Relaxed structures: Ia-3 In2O3(100) on Pnma LaBO3(101)

1 cell of In2O3(100) on 2 of LaBO3(101), with [010] along [10-1]; the film is strained by +0.7% and −0.7% in the plane and +0.1% along its normal. The learned potential PET-MAD placed the film on the substrate, for up to three pairs of terminations. DFT then relaxed up to 6 Å on each side of the interface, with the rest of the substrate held and the rest of the film rigid, and the same atoms of each slab alone.

The interface (32 B, 64 In, 32 La and 192 O atoms), relaxed in r2SCAN+rVV10:
320
Lattice="0 10.0764 0 -10.2166 0 0 0 0 53.76" pbc="T T F"
O -7.611 9.908 6.692
O -5.168 9.9 6.687
O -2.502 9.908 6.692
O -0.06 9.9 6.687
B -6.387 0.333 7.031
B -1.278 0.333 7.031
La -8.943 1.937 7.156
La -3.835 1.937 7.156
O -10.12 4.09 7.493
O -7.768 4.072 7.519
O -5.011 4.09 7.493
O -2.66 4.072 7.519
O -6.381 1.513 7.784
O -1.272 1.513 7.784
B -8.942 4.732 7.752
B -3.834 4.732 7.752
La -8.941 8.255 7.805
La -3.832 8.255 7.805
O -8.935 5.943 8.424
O -3.827 5.943 8.424
O -6.385 7.54 8.359
O -1.276 7.54 8.359
La -6.388 5.213 9.182
La -1.279 5.213 9.182
B -6.385 8.566 9.26
B -1.276 8.566 9.26
O -8.938 1.774 9.443
O -3.829 1.774 9.443
O -7.566 9.143 9.669
O -5.201 9.141 9.668
O -2.458 9.143 9.669
O -0.093 9.141 9.668
B -8.937 2.987 10.116
B -3.829 2.987 10.116
La -6.384 1.369 10.207
La -1.276 1.369 10.207
O -10.124 3.537 10.509
O -7.752 3.531 10.522
O -5.016 3.537 10.509
O -2.644 3.531 10.522
O -7.573 6.494 11.338
O -5.198 6.494 11.337
O -2.465 6.494 11.338
O -0.09 6.494 11.337
La -8.938 8.622 11.695
La -3.83 8.622 11.695
B -6.385 7.037 11.766
B -1.277 7.037 11.766
O -10.126 0.855 12.181
O -7.753 0.855 12.181
O -5.018 0.855 12.181
O -2.645 0.855 12.181
La -8.94 4.754 12.48
La -3.831 4.754 12.48
O -6.385 8.205 12.485
O -1.277 8.205 12.485
B -8.94 1.437 12.563
B -3.831 1.437 12.563
O -6.385 4.145 13.175
O -1.277 4.145 13.175
O -8.94 2.506 13.421
O -3.831 2.506 13.421
B -6.385 5.214 14.032
B -1.277 5.214 14.032
La -6.385 1.897 14.115
La -1.277 1.897 14.115
O -8.94 8.523 14.111
O -3.831 8.523 14.111
O -7.572 5.797 14.415
O -5.199 5.797 14.415
O -2.463 5.797 14.415
O -0.091 5.797 14.415
B -8.94 9.69 14.829
B -3.831 9.69 14.829
La -6.385 8.074 14.918
La -1.277 8.074 14.918
O -10.126 0.17 15.25
O -7.753 0.17 15.25
O -5.018 0.17 15.25
O -2.645 0.17 15.25
O -7.572 3.136 16.091
O -5.199 3.136 16.091
O -2.463 3.136 16.091
O -0.091 3.136 16.091
La -8.94 5.308 16.423
La -3.831 5.308 16.423
B -6.385 3.692 16.512
B -1.277 3.692 16.512
O -10.126 7.585 16.926
O -7.753 7.585 16.926
O -5.018 7.585 16.926
O -2.645 7.585 16.926
La -8.94 1.408 17.226
La -3.831 1.408 17.226
O -6.385 4.859 17.23
O -1.277 4.859 17.23
B -8.94 8.168 17.309
B -3.831 8.168 17.309
O -6.385 0.799 17.92
O -1.277 0.799 17.92
O -8.94 9.237 18.166
O -3.831 9.237 18.166
B -6.385 1.868 18.778
B -1.277 1.868 18.778
O -8.94 5.177 18.856
O -3.831 5.177 18.856
La -6.385 8.628 18.861
La -1.277 8.628 18.861
O -7.572 2.451 19.16
O -5.199 2.451 19.16
O -2.463 2.451 19.16
O -0.091 2.451 19.16
La -6.401 4.704 19.592
La -1.25 4.713 19.619
B -3.845 6.321 19.602
B -8.936 6.367 19.565
O -10.123 6.94 19.949
O -7.744 6.92 19.964
O -5.032 6.86 20.046
O -2.658 6.883 20.029
O -7.577 9.95 20.815
O -0.121 9.887 20.859
O -5.231 9.7 21.025
O -2.481 9.897 20.953
La -8.922 1.93 21.209
La -3.853 1.87 21.25
B -6.388 0.312 21.382
B -1.276 0.359 21.393
O -4.95 4.182 21.487
O -10.035 4.449 21.534
O -2.603 4.05 21.582
O -7.701 4.065 21.614
B -3.752 4.699 21.92
B -8.789 4.881 21.903
O -6.259 1.497 22.041
La -3.768 8.045 21.984
La -9.042 8.222 22.064
O -1.224 1.455 22.186
O -8.529 6.013 22.594
O -1.328 7.648 22.688
O -3.754 5.759 22.777
La -6.197 4.962 23.381
O -7.345 9.169 23.447
La -1.297 5.18 23.472
O -8.671 1.672 23.746
B -1.534 8.537 23.733
O -5.861 7.273 23.812
B -6.303 8.583 24.008
B -8.814 2.977 24.108
O -10.05 3.499 24.065
O -2.83 8.728 24.153
O -3.433 1.345 24.329
O -4.86 3.255 24.298
O -0.459 9.165 24.314
B -3.611 2.723 24.507
O -7.758 3.698 24.627
O -2.488 3.472 24.751
La -6.46 1.416 24.913
La -0.913 1.602 24.93
O -9.993 6.082 24.902
O -5.532 9.249 24.966
In -0.264 7.663 26.02
In -3.47 9.807 25.985
In -5.538 7.339 26.072
In -8.732 4.914 26.221
O -7.328 6.586 26.677
O -4.729 1.327 26.818
O -7.504 0.953 26.867
O -10.074 3.236 26.863
O -2.074 8.236 26.872
O -4.421 5.87 26.975
O -1.987 0.943 27.08
O -9.448 8.955 27.17
O -7.323 3.846 27.392
O -4.707 8.703 27.436
O -9.915 6.102 27.596
In -6.014 0.201 28.209
In -8.523 2.282 28.165
In -3.425 2.114 28.26
In -5.958 5.08 28.29
In -3.349 7.266 28.317
In -0.873 9.589 28.345
In -0.715 4.464 28.392
In -8.463 7.453 28.376
O -4.779 3.558 29.21
O -9.954 1.021 29.259
O -1.954 5.935 29.284
O -6.992 8.712 29.273
O -2.049 3.172 29.504
O -4.394 0.823 29.637
O -7.469 5.963 29.627
O -2.391 8.735 29.632
O -7.173 1.38 29.686
O -9.457 3.689 29.687
O -4.72 6.32 29.735
O -9.828 8.357 29.829
In -3.385 4.774 30.468
In -8.465 9.895 30.485
In -5.605 2.275 30.814
In -0.471 2.287 30.827
In -6.251 7.342 30.822
In -1.148 7.334 30.838
In -8.462 4.827 31.161
In -3.383 9.834 31.172
O -2.026 1.336 31.932
O -7.134 3.25 31.932
O -9.822 6.375 31.932
O -4.714 8.288 31.932
O -9.463 0.871 32.018
O -4.355 3.716 32.018
O -2.385 5.909 32.018
O -7.493 8.754 32.018
O -4.802 0.967 32.39
O -9.91 3.619 32.39
O -7.046 6.005 32.39
O -1.938 8.657 32.39
In -0.816 0.114 33.358
In -8.478 2.293 33.358
In -3.37 2.293 33.358
In -5.924 4.472 33.358
In -0.816 5.152 33.358
In -8.478 7.331 33.358
In -3.37 7.331 33.358
In -5.924 9.51 33.358
O -7.046 0.967 34.326
O -1.938 3.619 34.326
O -4.802 6.005 34.326
O -9.91 8.657 34.326
O -2.385 0.871 34.698
O -7.493 3.716 34.698
O -9.463 5.909 34.698
O -4.355 8.754 34.698
O -9.822 1.337 34.784
O -4.714 3.249 34.784
O -2.026 6.375 34.784
O -7.134 8.288 34.784
In -3.37 4.812 35.556
In -8.478 9.85 35.556
In -6.263 2.293 35.898
In -1.155 2.293 35.898
In -5.586 7.331 35.898
In -0.477 7.331 35.898
In -8.478 4.812 36.239
In -3.37 9.85 36.239
O -4.714 1.337 37.012
O -9.822 3.25 37.012
O -7.134 6.375 37.012
O -2.026 8.288 37.012
O -7.493 0.87 37.097
O -2.385 3.716 37.097
O -4.355 5.909 37.097
O -9.464 8.754 37.097
O -1.938 0.967 37.47
O -7.046 3.619 37.47
O -9.91 6.005 37.47
O -4.802 8.657 37.47
In -5.924 0.114 38.438
In -8.478 2.293 38.437
In -3.37 2.293 38.437
In -0.816 4.472 38.437
In -5.924 5.152 38.438
In -8.478 7.331 38.437
In -3.37 7.331 38.438
In -0.816 9.51 38.438
O -9.91 0.967 39.405
O -4.802 3.619 39.405
O -1.938 6.005 39.405
O -7.046 8.657 39.405
O -4.355 0.871 39.778
O -9.464 3.716 39.778
O -7.493 5.909 39.778
O -2.385 8.754 39.778
O -7.134 1.337 39.863
O -2.026 3.249 39.863
O -4.714 6.375 39.863
O -9.822 8.288 39.863
In -3.39 4.796 40.63
In -8.469 9.882 40.636
In -1.182 7.322 40.945
In -6.231 7.378 40.94
In -5.571 2.267 40.998
In -0.477 2.298 40.966
In -8.443 4.819 41.292
In -3.445 9.757 41.305
O -2.035 1.241 41.952
O -7.097 3.308 42.08
O -2.427 5.933 42.102
O -4.689 8.184 42.107
O -4.338 3.652 42.23
O -9.788 6.383 42.172
O -7.419 8.85 42.163
O -9.438 0.934 42.276
O -9.851 3.673 42.535
O -7.042 6.084 42.536
O -1.967 8.577 42.476
O -4.823 0.924 42.572
In -0.919 5.164 43.345
In -0.879 0.001 43.36
In -5.814 4.671 43.439
In -8.445 7.465 43.407
In -3.294 2.124 43.491
In -8.453 2.42 43.539
In -5.773 9.32 43.648
In -3.267 7.347 43.764
O -1.857 3.525 44.206
O -9.919 8.677 44.334
O -6.998 0.909 44.479
O -4.484 5.723 44.599
O -2.079 0.846 44.793
O -7.274 3.788 44.783
O -4.155 8.894 44.793
O -1.728 6.315 44.873
O -7.253 8.251 44.98
O -9.44 1.598 45.426
O -4.191 2.857 45.365
In -8.549 9.795 45.35
In -6.059 2.356 45.542
In -2.97 4.76 45.673
In -1.159 2.315 45.878
O -1.893 3.727 47.087

The strained slab of Ia-3 In2O3(100) alone (64 In and 96 O atoms), relaxed in r2SCAN+rVV10:
160
Lattice="0 10.0764 0 -10.2166 0 0 0 0 35.84" pbc="T T F"
O -10.014 5.907 6.74
In -0.532 7.322 7.946
In -8.906 4.906 8.154
In -5.821 7.308 8.248
O -2.455 8.05 8.41
In -3.362 9.928 8.45
O -7.682 6.791 8.465
O -4.648 1.407 8.837
O -10.147 3.349 8.945
O -7.746 0.746 9.04
O -4.63 5.88 9.046
O -9.826 8.792 9.016
O -7.402 3.934 9.225
O -4.901 8.745 9.34
O -2.002 0.949 9.497
O -10.021 6.121 9.616
In -8.62 2.295 10.037
In -6.125 0.342 10.163
In -3.451 7.245 10.286
In -8.59 7.545 10.315
In -3.45 2.186 10.402
In -6.08 4.994 10.383
In -0.795 9.65 10.447
In -0.755 4.484 10.472
O -9.931 1.075 11.341
O -4.846 3.576 11.279
O -2.041 5.98 11.272
O -7.062 8.733 11.252
O -2.107 3.266 11.649
O -7.557 6.009 11.588
O -2.458 8.713 11.553
O -4.469 0.815 11.662
O -7.203 1.473 11.732
O -9.468 3.724 11.719
O -4.793 6.35 11.753
O -9.858 8.41 11.864
In -3.446 4.834 12.52
In -8.45 9.976 12.505
In -6.325 7.394 12.815
In -1.199 7.358 12.843
In -5.659 2.282 12.874
In -0.494 2.331 12.865
In -8.503 4.861 13.18
In -3.424 9.851 13.173
O -9.509 0.904 14.041
O -2.072 1.37 13.955
O -7.18 3.283 13.955
O -4.401 3.749 14.041
O -2.431 5.942 14.041
O -9.868 6.408 13.955
O -4.76 8.322 13.955
O -7.539 8.787 14.041
O -4.848 1.001 14.413
O -9.956 3.653 14.413
O -7.092 6.039 14.413
O -1.984 8.691 14.413
In -0.862 0.148 15.381
In -8.524 2.327 15.381
In -3.416 2.327 15.381
In -5.97 4.506 15.381
In -0.862 5.186 15.381
In -8.524 7.365 15.381
In -3.416 7.365 15.381
In -5.97 9.544 15.381
O -7.092 1.001 16.349
O -1.984 3.653 16.349
O -4.848 6.039 16.349
O -9.956 8.691 16.349
O -2.431 0.904 16.721
O -7.539 3.749 16.721
O -9.509 5.942 16.721
O -4.401 8.787 16.721
O -9.868 1.37 16.806
O -4.76 3.283 16.806
O -2.072 6.409 16.806
O -7.18 8.321 16.806
In -3.416 4.846 17.579
In -8.524 9.884 17.579
In -6.309 2.327 17.92
In -1.2 2.327 17.92
In -5.631 7.365 17.92
In -0.523 7.365 17.92
In -8.524 4.846 18.262
In -3.416 9.884 18.262
O -4.76 1.37 19.034
O -9.868 3.283 19.034
O -7.18 6.408 19.034
O -2.072 8.322 19.034
O -7.539 0.904 19.12
O -2.431 3.749 19.12
O -4.401 5.942 19.12
O -9.509 8.787 19.12
O -1.984 1.001 19.492
O -7.092 3.653 19.492
O -9.956 6.039 19.492
O -4.848 8.691 19.492
In -5.97 0.148 20.46
In -8.524 2.327 20.46
In -3.416 2.327 20.46
In -0.862 4.506 20.46
In -5.97 5.186 20.46
In -8.524 7.365 20.46
In -3.416 7.365 20.46
In -0.862 9.544 20.46
O -9.956 1.001 21.428
O -4.848 3.653 21.428
O -1.984 6.039 21.428
O -7.092 8.691 21.428
O -4.401 0.904 21.8
O -9.509 3.749 21.8
O -7.539 5.942 21.8
O -2.431 8.787 21.8
O -7.18 1.37 21.886
O -2.072 3.283 21.886
O -4.76 6.408 21.886
O -9.868 8.321 21.886
In -3.435 4.83 22.653
In -8.515 9.915 22.659
In -5.616 2.301 23.021
In -0.523 2.331 22.989
In -6.277 7.412 22.962
In -1.228 7.356 22.968
In -8.489 4.852 23.315
In -3.49 9.791 23.328
O -2.08 1.275 23.974
O -7.143 3.341 24.102
O -2.473 5.967 24.124
O -4.735 8.218 24.13
O -9.834 6.417 24.195
O -7.465 8.884 24.185
O -9.484 0.968 24.298
O -4.383 3.685 24.253
O -2.013 8.611 24.498
O -4.869 0.958 24.595
O -9.897 3.707 24.558
O -7.088 6.118 24.559
In -0.925 0.035 25.383
In -0.965 5.197 25.367
In -8.491 7.499 25.43
In -3.34 2.158 25.514
In -5.859 4.705 25.462
In -8.499 2.454 25.561
In -5.818 9.354 25.67
In -3.313 7.38 25.786
O -1.903 3.558 26.228
O -9.964 8.711 26.356
O -7.043 0.942 26.501
O -4.529 5.757 26.622
O -2.125 0.88 26.816
O -7.32 3.822 26.806
O -4.201 8.928 26.816
O -1.774 6.348 26.896
O -7.298 8.285 27.002
O -9.486 1.631 27.449
O -4.237 2.891 27.388
In -8.595 9.829 27.373
In -6.105 2.389 27.565
In -3.015 4.794 27.696
In -1.204 2.349 27.901
O -1.939 3.76 29.11

The interface (32 B, 64 In, 32 La and 192 O atoms), relaxed in r2SCAN+rVV10:
320
Lattice="0 10.0764 0 -10.2166 0 0 0 0 56" pbc="T T F"
O -7.611 9.908 7.55
O -5.168 9.9 7.545
O -2.502 9.908 7.55
O -0.06 9.9 7.545
B -6.387 0.333 7.888
B -1.278 0.333 7.888
La -8.943 1.937 8.014
La -3.835 1.937 8.014
O -10.12 4.09 8.35
O -7.768 4.072 8.377
O -5.011 4.09 8.35
O -2.66 4.072 8.377
O -6.381 1.513 8.642
O -1.272 1.513 8.642
B -8.942 4.732 8.609
B -3.834 4.732 8.609
La -8.941 8.255 8.663
La -3.832 8.255 8.663
O -6.385 7.54 9.217
O -1.276 7.54 9.217
O -8.935 5.943 9.282
O -3.827 5.943 9.282
La -6.388 5.213 10.04
La -1.279 5.213 10.04
B -6.385 8.566 10.118
B -1.276 8.566 10.118
O -8.938 1.774 10.301
O -3.829 1.774 10.301
O -7.566 9.143 10.527
O -5.201 9.141 10.525
O -2.458 9.143 10.527
O -0.093 9.141 10.525
B -8.937 2.987 10.974
B -3.829 2.987 10.974
La -6.384 1.369 11.064
La -1.276 1.369 11.064
O -10.124 3.537 11.367
O -7.752 3.531 11.38
O -5.016 3.537 11.367
O -2.644 3.531 11.38
O -7.573 6.494 12.195
O -5.198 6.494 12.195
O -2.465 6.494 12.195
O -0.09 6.494 12.195
B -6.385 7.037 12.624
B -1.277 7.037 12.624
La -8.938 8.622 12.552
La -3.83 8.622 12.552
O -10.126 0.855 13.038
O -7.753 0.855 13.038
O -5.018 0.855 13.038
O -2.645 0.855 13.038
La -8.94 4.754 13.338
La -3.831 4.754 13.338
O -6.385 8.205 13.342
O -1.277 8.205 13.342
B -8.94 1.437 13.421
B -3.831 1.437 13.421
O -6.385 4.145 14.032
O -1.277 4.145 14.032
O -8.94 2.506 14.279
O -3.831 2.506 14.279
B -6.385 5.214 14.89
B -1.277 5.214 14.89
La -6.385 1.897 14.973
La -1.277 1.897 14.973
O -8.94 8.523 14.968
O -3.831 8.523 14.968
O -7.572 5.797 15.272
O -5.199 5.797 15.272
O -2.463 5.797 15.272
O -0.091 5.797 15.272
B -8.94 9.69 15.687
B -3.831 9.69 15.687
La -6.385 8.074 15.775
La -1.277 8.074 15.775
O -10.126 0.17 16.108
O -7.753 0.17 16.108
O -5.018 0.17 16.108
O -2.645 0.17 16.108
O -7.572 3.136 16.949
O -5.199 3.136 16.949
O -2.463 3.136 16.949
O -0.091 3.136 16.949
La -8.94 5.308 17.281
La -3.831 5.308 17.281
B -6.385 3.692 17.369
B -1.277 3.692 17.369
O -10.126 7.585 17.784
O -7.753 7.585 17.784
O -5.018 7.585 17.784
O -2.645 7.585 17.784
La -8.94 1.408 18.083
La -3.831 1.408 18.083
O -6.385 4.859 18.088
O -1.277 4.859 18.088
B -8.94 8.168 18.166
B -3.831 8.168 18.166
O -6.385 0.799 18.777
O -1.277 0.799 18.777
O -8.94 9.237 19.024
O -3.831 9.237 19.024
B -6.385 1.868 19.635
B -1.277 1.868 19.635
O -8.94 5.177 19.714
O -3.831 5.177 19.714
La -6.385 8.628 19.718
La -1.277 8.628 19.718
O -7.572 2.451 20.018
O -5.199 2.451 20.018
O -2.463 2.451 20.018
O -0.091 2.451 20.018
B -3.841 6.341 20.439
B -8.948 6.351 20.432
La -1.279 4.748 20.506
La -6.396 4.766 20.515
O -10.138 6.897 20.835
O -7.763 6.908 20.849
O -5.029 6.899 20.834
O -2.662 6.89 20.884
O -2.473 9.89 21.636
O -0.1 9.904 21.726
O -7.52 9.953 21.677
O -5.154 9.844 21.767
La -8.912 1.947 21.998
La -3.847 1.988 21.976
B -1.31 0.336 22.127
B -6.331 0.333 22.191
O -10.104 4.198 22.489
O -7.74 4.19 22.522
O -2.686 4.165 22.492
O -5.033 4.253 22.463
O -1.365 1.467 22.927
B -8.921 4.788 22.881
B -3.852 4.774 22.915
La -3.816 8.08 22.906
La -8.899 8.16 22.917
O -6.247 1.46 22.985
O -1.316 7.435 23.494
O -6.269 7.564 23.524
O -8.921 5.86 23.722
O -3.823 5.812 23.808
B -1.295 8.525 24.323
O -8.867 1.612 24.449
La -1.255 5.208 24.357
La -6.423 5.226 24.503
B -6.417 8.544 24.474
O -7.528 9.333 24.526
O -2.457 9.197 24.614
O -0.1 9.083 24.701
B -8.942 2.817 25.128
La -1.105 1.053 25.218
O -5.005 3.343 25.231
O -5.388 8.901 25.343
La -6.552 1.33 25.367
O -0.007 3.212 25.399
B -3.78 2.845 25.514
O -7.803 3.438 25.493
O -2.572 3.457 25.54
O -3.765 1.415 25.699
O -7.222 6.744 26.143
O -0.409 5.632 26.444
In -6.398 8.369 27.185
In -0.741 3.792 27.355
In -8.758 6.113 27.443
In -3.582 0.924 27.68
O -7.47 10.032 28.012
O -9.763 2.18 28.168
O -4.791 9.288 28.236
O -2.271 2.695 28.264
O -7.265 4.608 28.271
O -10.039 7.644 28.331
O -4.927 2.112 28.724
O -2.142 9.96 28.727
O -7.263 7.352 28.839
O -9.973 4.856 28.932
In -8.529 3.423 29.487
In -8.71 8.753 29.479
In -6.16 0.637 29.564
In -0.913 1.4 29.584
In -6.316 5.756 29.731
In -3.592 3.372 29.759
In -0.77 6.431 29.757
In -3.488 8.708 29.776
O -2.169 4.901 30.537
O -7.189 2.186 30.606
O -4.913 7.222 30.568
O -10.076 9.956 30.612
O -4.923 4.505 30.922
O -2.502 2.091 31.028
O -2.147 7.62 30.964
O -7.323 9.547 31.016
O -4.561 10.034 31.016
O -9.949 2.596 31.053
O -7.699 4.897 31.071
O -9.556 7.256 31.075
In -8.64 1.045 31.829
In -3.538 6.051 31.808
In -1.275 3.551 32.149
In -6.447 3.526 32.169
In -5.778 8.594 32.156
In -0.597 8.62 32.176
In -8.635 6.071 32.54
In -3.527 1.03 32.551
O -4.867 2.598 33.286
O -9.976 4.511 33.286
O -7.288 7.636 33.286
O -2.179 9.55 33.286
O -7.647 2.132 33.372
O -2.538 4.978 33.372
O -4.509 7.171 33.372
O -9.617 10.016 33.372
O -2.091 2.229 33.744
O -7.2 4.881 33.744
O -10.064 7.267 33.744
O -4.955 9.919 33.744
In -0.969 0.696 34.712
In -6.078 1.376 34.712
In -8.632 3.555 34.712
In -3.523 3.555 34.712
In -0.969 5.734 34.712
In -6.078 6.414 34.712
In -8.632 8.593 34.712
In -3.523 8.593 34.712
O -10.064 2.229 35.68
O -4.955 4.881 35.68
O -2.091 7.267 35.68
O -7.2 9.919 35.68
O -4.509 2.132 36.052
O -7.288 2.599 36.138
O -2.179 4.511 36.137
O -9.617 4.978 36.052
O -7.647 7.171 36.052
O -4.867 7.637 36.138
O -9.976 9.55 36.138
O -2.538 10.016 36.052
In -8.632 1.036 36.91
In -3.523 6.074 36.91
In -5.739 3.555 37.252
In -0.631 3.555 37.252
In -6.416 8.593 37.252
In -1.308 8.593 37.252
In -3.523 1.036 37.593
In -8.632 6.074 37.593
O -2.179 2.598 38.365
O -7.288 4.511 38.365
O -9.976 7.637 38.365
O -4.867 9.55 38.365
O -9.617 2.132 38.451
O -4.509 4.978 38.451
O -2.538 7.171 38.451
O -7.647 10.016 38.451
O -4.955 2.229 38.823
O -10.064 4.881 38.823
O -7.2 7.267 38.823
O -2.091 9.919 38.823
In -6.078 0.696 39.791
In -0.969 1.376 39.791
In -8.632 3.555 39.791
In -3.523 3.555 39.791
In -6.078 5.734 39.791
In -0.969 6.414 39.791
In -8.632 8.593 39.791
In -3.523 8.593 39.791
O -7.2 2.229 40.759
O -2.091 4.881 40.759
O -4.955 7.267 40.759
O -10.064 9.919 40.759
O -2.538 2.132 41.131
O -7.647 4.978 41.131
O -9.617 7.171 41.131
O -4.508 10.016 41.131
O -9.976 2.599 41.217
O -4.867 4.511 41.217
O -2.179 7.637 41.217
O -7.288 9.55 41.217
In -3.524 6.075 41.948
In -8.631 1.036 41.974
In -6.382 3.549 42.338
In -1.323 3.551 42.321
In -5.723 8.598 42.321
In -0.664 8.601 42.337
In -3.524 1.036 42.643
In -8.631 6.074 42.696
O -4.838 2.573 43.403
O -2.58 4.921 43.424
O -4.462 7.229 43.426
O -2.204 9.579 43.403
O -7.59 2.096 43.55
O -9.67 10.052 43.55
O -10.007 4.532 43.605
O -7.252 7.616 43.605
O -2.091 2.249 43.862
O -7.262 4.896 43.945
O -9.999 7.255 43.944
O -4.951 9.901 43.861
In -8.613 3.464 44.804
In -1.185 5.752 44.783
In -5.857 6.399 44.787
In -8.643 8.685 44.804
In -1.075 0.736 44.86
In -5.965 1.339 44.86
In -3.445 3.49 44.957
In -3.596 8.662 44.958
O -4.971 4.781 45.621
O -2.077 7.366 45.623
O -10.004 2.178 45.725
O -7.251 9.97 45.719
O -4.597 2.099 46.205
O -2.18 4.63 46.23
O -4.861 7.523 46.232
O -2.437 10.048 46.208
O -7.44 2.787 46.575
O -9.809 9.358 46.578
In -8.625 1.036 46.718
In -3.517 6.077 47.245
In -5.579 3.591 47.267
In -1.454 8.555 47.266
O -4.735 4.894 48.475
O -2.292 7.25 48.476

The strained slab of Ia-3 In2O3(100) alone (64 In and 96 O atoms), relaxed in r2SCAN+rVV10:
160
Lattice="0 10.0764 0 -10.2166 0 0 0 0 35.84" pbc="T T F"
O -9.861 4.925 6.704
O -7.375 7.277 6.704
In -0.475 3.618 7.916
In -8.619 6.101 7.89
In -6.546 8.584 7.916
In -3.51 1.062 8.403
O -2.329 2.816 8.596
O -4.691 9.384 8.595
O -7.298 4.664 8.938
O -9.941 7.538 8.937
O -7.542 0.001 8.965
O -9.695 2.124 8.966
O -4.861 2.175 9.467
O -2.16 10.026 9.468
O -10.107 4.777 9.584
O -7.132 7.425 9.584
In -8.551 3.514 10.214
In -8.688 8.688 10.213
In -6.171 0.757 10.311
In -0.851 1.37 10.311
In -3.494 3.478 10.366
In -6.285 5.774 10.383
In -0.737 6.428 10.383
In -3.528 8.724 10.367
O -2.157 4.927 11.224
O -4.866 7.276 11.224
O -7.19 2.272 11.31
O -10.049 9.93 11.31
O -2.473 2.132 11.636
O -4.894 4.551 11.568
O -2.129 7.651 11.568
O -4.55 10.07 11.636
O -7.682 4.949 11.743
O -9.558 7.253 11.743
O -9.94 2.598 11.777
O -7.3 9.605 11.777
In -8.62 1.063 12.523
In -3.512 6.101 12.469
In -6.421 3.575 12.845
In -1.264 3.578 12.829
In -5.76 8.624 12.829
In -0.603 8.627 12.845
In -3.512 1.063 13.191
In -8.62 6.101 13.22
O -7.636 2.16 14.04
O -4.856 2.626 13.954
O -9.965 4.539 13.954
O -2.527 5.005 14.04
O -4.497 7.198 14.04
O -7.277 7.664 13.954
O -2.168 9.577 13.954
O -9.606 10.043 14.04
O -2.08 2.256 14.412
O -7.189 4.908 14.412
O -10.053 7.294 14.412
O -4.944 9.946 14.412
In -0.958 0.723 15.38
In -6.066 1.403 15.38
In -8.621 3.582 15.38
In -3.512 3.582 15.38
In -0.958 5.761 15.38
In -6.066 6.441 15.38
In -8.621 8.62 15.38
In -3.512 8.62 15.38
O -10.053 2.256 16.348
O -4.944 4.908 16.348
O -2.08 7.294 16.348
O -7.189 9.946 16.348
O -4.497 2.16 16.72
O -9.606 5.005 16.72
O -7.636 7.198 16.72
O -2.527 10.043 16.72
O -7.277 2.626 16.806
O -2.168 4.539 16.806
O -4.856 7.664 16.806
O -9.965 9.577 16.806
In -8.621 1.063 17.578
In -3.512 6.101 17.578
In -5.728 3.582 17.92
In -0.62 3.582 17.92
In -6.405 8.62 17.92
In -1.297 8.62 17.92
In -3.512 1.063 18.261
In -8.62 6.101 18.261
O -2.168 2.626 19.034
O -7.277 4.539 19.034
O -9.965 7.664 19.034
O -4.856 9.577 19.034
O -9.606 2.16 19.119
O -4.497 5.005 19.119
O -2.527 7.198 19.119
O -7.636 10.043 19.119
O -4.944 2.256 19.492
O -10.053 4.908 19.492
O -7.189 7.294 19.492
O -2.08 9.946 19.492
In -6.066 0.723 20.46
In -0.958 1.403 20.46
In -8.621 3.582 20.459
In -3.512 3.582 20.46
In -6.066 5.761 20.46
In -0.958 6.441 20.46
In -8.621 8.62 20.46
In -3.512 8.62 20.46
O -7.189 2.256 21.427
O -2.08 4.908 21.427
O -4.944 7.294 21.427
O -10.053 9.946 21.427
O -2.527 2.16 21.8
O -7.636 5.005 21.8
O -9.606 7.198 21.8
O -4.497 10.043 21.799
O -9.965 2.626 21.885
O -4.856 4.539 21.885
O -2.168 7.664 21.885
O -7.277 9.577 21.885
In -8.62 1.063 22.643
In -3.512 6.102 22.616
In -6.371 3.576 23.006
In -1.312 3.578 22.989
In -5.712 8.625 22.99
In -0.653 8.628 23.005
In -3.513 1.064 23.312
In -8.62 6.101 23.364
O -4.826 2.601 24.071
O -2.569 4.948 24.092
O -4.451 7.256 24.094
O -2.193 9.606 24.071
O -9.659 0.003 24.218
O -7.579 2.123 24.218
O -9.996 4.559 24.273
O -7.241 7.643 24.273
O -2.08 2.276 24.53
O -4.94 9.928 24.53
O -7.251 4.924 24.614
O -9.988 7.282 24.613
In -1.064 0.763 25.528
In -5.954 1.367 25.528
In -8.602 3.491 25.472
In -1.174 5.78 25.451
In -5.846 6.426 25.456
In -8.632 8.712 25.472
In -3.434 3.517 25.625
In -3.584 8.689 25.627
O -4.96 4.808 26.289
O -2.066 7.393 26.292
O -9.992 2.205 26.393
O -7.239 9.997 26.387
O -2.426 -0.001 26.877
O -4.586 2.126 26.873
O -2.169 4.658 26.898
O -4.85 7.55 26.901
O -7.429 2.814 27.243
O -9.798 9.385 27.247
In -8.614 1.063 27.387
In -5.568 3.618 27.935
In -3.506 6.104 27.913
In -1.443 8.582 27.934
O -4.723 4.921 29.143
O -2.281 7.278 29.144
